Relaxed surfaces of MnCuCl3 (Pnma)

Miller indices refer to the conventional cell with roughly a = 10.7 Å, b = 3.7 Å, c = 11.3 Å. A slab's termination, or an adsorbate's site, needn't be the most stable one. Unless it was free, the lattice is the bulk crystal's, which may come from another functional.

A (113) slab (60 Cl, 20 Cu and 20 Mn atoms), relaxed in r2SCAN+rVV10+U with the first 34 atoms held:
100
Lattice="10.905 0 0 3.7457 15.3131 0 0 0 26.7138" pbc="T T F"
Cl 5.394 13.992 11.473
Mn 8.081 9.801 11.576
Cl 0.737 2.275 11.687
Cl 7.725 1.583 11.799
Cl 10.704 5.781 11.807
Cl 12.521 13.451 11.792
Cu 3.705 12.505 11.938
Cu 3.786 9.894 12.23
Cl 3.947 1.305 12.362
Cl 6.925 5.503 12.37
Cl 5.876 8.948 12.377
Cl 3.009 4.812 12.481
Mn 10.315 12.598 12.593
Cl 2.097 8.407 12.696
Mn 1.741 0.57 13.273
Cu 6.036 1.229 13.317
Cl 8.062 11.69 13.32
Cu 7.366 3.495 13.397
Mn 11.661 4.154 13.441
Cl 9.085 8.347 13.394
Cl 4.146 11.63 14.018
Mn 6.833 7.439 14.121
Cl 14.139 15.226 14.232
Cl 11.272 11.089 14.337
Cl 10.223 14.534 14.344
Cl 9.455 3.419 14.352
Cu 13.361 10.143 14.484
Cu 2.538 7.532 14.775
Cl 5.677 3.141 14.915
Cl 4.627 6.586 14.922
Cl 6.444 14.256 14.907
Cl 1.76 2.45 15.026
Mn 9.067 10.236 15.138
Cl 11.754 6.045 15.241
Cl 5.896 5.979 6.864
Cl 8.518 13.669 6.871
Cl 4.955 9.413 7.153
Cl 9.194 9.919 7.179
Cu 6.493 13.496 7.406
Cl 4.418 13.179 7.677
Cl 6.951 0.759 8.241
Cl 11.676 12.294 8.151
Cu 7.006 7.053 8.345
Cu 5.505 11.28 8.305
Mn 9.218 12 8.443
Mn 4.391 5.328 8.515
Cl 2.732 1.16 8.772
Mn 3.35 9.062 8.773
Cl 9.012 4.303 8.932
Cl 2.12 4.703 9.037
Cl 12.116 8.014 8.987
Cu 10.326 9.514 8.991
Mn 8.555 2.057 9.329
Cu 5.236 14.693 9.296
Cl 10.059 0.256 9.415
Mn 11.686 14.205 9.544
Cl 5.232 3.389 9.621
Cl 7.177 11.276 9.812
Cl 8.3 7.752 9.895
Cl 4.348 7.172 10.096
Cl 3.476 10.93 10.216
Mn 2.906 2.719 10.562
Cl 9.418 13.761 10.562
Cu 8.538 5.5 10.75
Cu 6.916 3.568 11.038
Mn 1.97 6.506 10.974
Cl 10.451 10.421 11.042
Cu 6.486 1.156 15.676
Cl 6.697 9.617 15.672
Mn 4.272 13.531 15.74
Cu 8.61 14.537 15.964
Mn 10.496 2.005 16.151
Cl 7.73 6.276 16.152
Cl 2.767 9.107 16.498
Cl 12.799 12.865 16.618
Cl 8.848 12.285 16.819
Cl 9.971 8.762 16.901
Cl 8.17 1.335 17.093
Mn 5.462 5.833 17.17
Cl 3.343 4.468 17.299
Mn 4.847 2.667 17.385
Cu 11.912 5.344 17.418
Cl 0.377 0.021 17.677
Cu 6.822 10.523 17.723
Cl 5.032 12.023 17.726
Cl 4.39 0.422 17.782
Cl 10.67 3.564 17.942
Mn 2.893 10.975 17.941
Mn 12.757 14.709 18.198
Mn 7.93 8.037 18.27
Cu 11.642 8.757 18.409
Cu 10.142 12.984 18.369
Cl 6.452 3.966 18.472
Cl 5.471 7.744 18.563
Cl 1.825 6.858 19.037
Cu 10.655 6.541 19.308
Cl 7.954 10.118 19.534
Cl 12.193 10.624 19.56
Cl 8.629 6.368 19.843
Cl 11.251 14.058 19.85
